Relaxed structures: In0.25Al0.75As/MgS on GaAs(110)

Each layer is strained to the substrate's lattice, and an alloy is one quasirandom cell.

A superlattice of the two layers (Al24As32In8Mg32S32), relaxed in r2SCAN:
128
Lattice="7.9917 0 0 0 11.302 0 0 0 32.4811" pbc="T T T"
As 1.996 4.426 0.945
As 5.996 4.387 0.917
As 2.109 9.916 0.902
Al 4.012 5.755 1.044
Al 4.01 0.048 1.064
In 7.973 0.009 1.098
Al 7.975 5.761 1.059
As 5.876 9.834 1.072
As 3.992 1.377 3.109
In 5.962 3.048 3.137
In 2.028 3.054 3.145
As 4.088 7.083 3.12
As 7.9 7.117 3.116
As 0.001 1.478 3.213
In 2.015 8.635 3.152
Al 5.975 8.607 3.175
Al 4.013 0.142 5.222
Al 7.971 0.14 5.233
Al 4.005 5.845 5.226
Al 7.978 5.846 5.225
As 5.991 9.999 5.226
As 2.005 4.485 5.312
As 5.982 4.463 5.316
As 1.997 10.089 5.317
As 4.008 1.568 7.243
As 7.982 1.657 7.151
As 3.996 7.223 7.241
As 7.989 7.245 7.247
Al 2.017 3.011 7.257
Al 5.976 3.011 7.257
Al 2.008 8.619 7.256
Al 5.98 8.623 7.26
As 5.993 4.433 9.233
As 1.997 4.456 9.237
As 2.089 9.997 9.238
Al 4.014 0.138 9.258
In 7.967 0.157 9.277
Al 4.007 5.835 9.269
Al 7.979 5.838 9.264
As 5.896 9.913 9.328
As 3.994 1.382 11.352
In 2.024 3.045 11.435
In 5.966 3.044 11.447
As 4.09 7.076 11.389
As 7.899 7.111 11.364
In 2.013 8.624 11.447
Al 5.978 8.601 11.41
As 0 1.473 11.496
Al 4.016 0.154 13.454
Al 7.969 0.152 13.512
Al 4.008 5.867 13.51
Al 7.978 5.869 13.478
As 5.992 10.005 13.459
As 2.001 4.497 13.601
As 5.99 4.473 13.63
As 1.999 10.102 13.604
As 4.003 1.548 15.456
As 7.985 1.547 15.504
Al 1.997 2.92 15.472
Al 5.995 2.924 15.507
As 0.001 7.221 15.498
As 3.995 7.229 15.516
Al 1.997 8.59 15.512
Al 5.994 8.587 15.463
S 1.999 4.112 17.477
S 5.992 4.124 17.5
Mg 0.003 5.573 17.47
Mg 3.993 5.573 17.477
S 1.998 9.788 17.505
S 5.993 9.793 17.459
Mg 0.002 11.235 17.493
Mg 3.994 11.242 17.463
S 0 1.27 19.531
S 3.996 1.265 19.517
Mg 1.999 2.665 19.486
Mg 5.993 2.664 19.494
S 3.997 6.917 19.517
S 7.99 6.917 19.513
Mg 1.999 8.313 19.489
Mg 5.993 8.321 19.461
S 1.999 4.092 21.471
S 5.993 4.091 21.475
Mg 3.997 5.5 21.505
Mg 7.991 5.501 21.505
S 1.999 9.737 21.473
S 5.993 9.734 21.462
Mg -0.001 11.143 21.506
Mg 3.997 11.147 21.506
S 0 1.267 23.484
S 3.997 1.262 23.499
Mg 2 2.677 23.473
Mg 5.993 2.676 23.472
S 0 6.915 23.497
S 3.997 6.915 23.493
Mg 1.999 8.323 23.47
Mg 5.994 8.326 23.471
S 2 4.092 25.468
S 5.993 4.092 25.462
Mg 0 5.503 25.499
Mg 3.997 5.504 25.491
S 2 9.742 25.458
S 5.994 9.737 25.47
Mg 0 11.147 25.472
Mg 3.997 11.152 25.501
Mg 5.994 2.664 27.442
Mg 1.998 8.325 27.442
S 0.001 1.26 27.46
S 3.997 1.252 27.515
Mg 2 2.667 27.453
S 0.001 6.913 27.507
S 3.998 6.921 27.491
Mg 5.996 8.329 27.469
S 2.007 4.091 29.433
S 5.989 4.1 29.41
S 1.999 9.746 29.421
Mg 0.002 5.481 29.499
Mg 3.997 5.486 29.472
S 5.996 9.745 29.464
Mg 3.996 11.146 29.526
Mg 0.002 11.153 29.458
S -0.001 1.359 31.385
Mg 5.997 2.748 31.436
Mg 2.007 8.338 31.407
Mg 2.007 2.749 31.477
S 4.001 6.914 31.491
S 7.986 6.94 31.515
Mg 5.983 8.363 31.473
S 4.012 1.286 31.56
